Relaxed structures: InAs0.1875P0.8125/In0.875Al0.125As0.625P0.375 on InP(001)

Each layer is strained to the substrate's lattice, and an alloy is one quasirandom cell.

A superlattice of the two layers (Al4As20In44P28), relaxed in r2SCAN:
96
Lattice="8.3226 0 0 0 8.3226 0 0 0 35.9746" pbc="T T T"
In 8.238 8.286 0.648
In 4.19 4.18 0.726
In 8.286 4.194 0.717
In 4.238 8.307 0.657
As 2.078 8.305 2.136
P 2.078 4.181 2.164
P 6.238 4.178 2.227
P 6.238 8.304 2.223
In 2.114 2.116 3.663
In 6.207 2.086 3.663
In 2.08 6.209 3.719
In 6.238 6.235 3.717
P 4.163 2.094 5.182
As 8.319 2.093 5.191
P 4.162 6.229 5.197
P 8.317 6.227 5.196
In 4.195 0.003 6.651
In 4.162 4.16 6.695
In 8.321 4.199 6.737
In 8.285 8.281 6.692
P 2.09 4.167 8.197
P 6.231 4.166 8.189
As 2.089 8.319 8.198
P 6.23 8.318 8.192
In 2.08 2.122 9.716
In 6.241 2.088 9.667
In 2.085 6.203 9.723
In 6.236 6.235 9.675
P 4.174 2.094 11.171
P 8.309 2.094 11.171
P 4.174 6.23 11.169
P 8.309 6.229 11.173
In 8.29 0.002 12.635
In 4.194 8.317 12.623
In 4.166 4.169 12.66
In 8.32 4.159 12.673
P 2.09 4.169 14.148
P 6.235 4.167 14.131
P 6.234 8.315 14.139
As 2.088 8.315 14.173
In 6.191 2.089 15.591
In 6.243 6.231 15.62
In 2.139 2.134 15.677
In 2.083 6.189 15.706
As 8.291 2.109 17.136
P 4.2 6.214 17.141
P 8.289 6.212 17.139
P 4.202 2.108 17.172
In 4.222 8.308 18.594
In 8.27 8.283 18.609
In 4.222 4.177 18.684
In 8.27 4.199 18.702
P 2.087 4.179 20.078
As 2.087 8.308 20.074
P 6.244 4.177 20.289
As 6.244 8.309 20.279
In 2.085 2.123 21.557
Al 6.247 2.13 21.573
In 2.052 6.203 21.604
Al 6.278 6.195 21.621
As 4.261 2.093 23.019
As 8.23 2.091 23.016
As 4.26 6.231 23.03
P 8.225 6.228 22.998
In 8.289 8.27 24.536
In 4.189 0.001 24.596
In 4.187 4.161 24.615
In 8.292 4.21 24.555
As 2.06 4.179 26.13
As 2.06 8.305 26.125
As 6.26 4.177 26.176
As 6.259 8.307 26.177
In 2.03 2.084 27.7
In 6.29 2.087 27.71
In 2.08 6.238 27.752
In 6.244 6.236 27.759
As 4.169 2.096 29.233
P 8.314 2.097 29.233
P 4.172 6.225 29.233
P 8.314 6.228 29.233
In 8.278 0.002 30.679
In 8.294 4.163 30.741
In 4.213 8.275 30.731
In 4.198 4.208 30.795
P 2.066 4.179 32.184
As 2.066 8.308 32.189
P 6.266 4.175 32.338
As 6.266 8.311 32.372
Al 6.249 2.145 33.647
In 2.083 2.124 33.665
In 2.013 6.201 33.714
Al 6.304 6.179 33.695
As 4.274 2.109 35.105
As 8.216 2.106 35.11
As 4.266 6.215 35.074
P 8.204 6.212 35.129
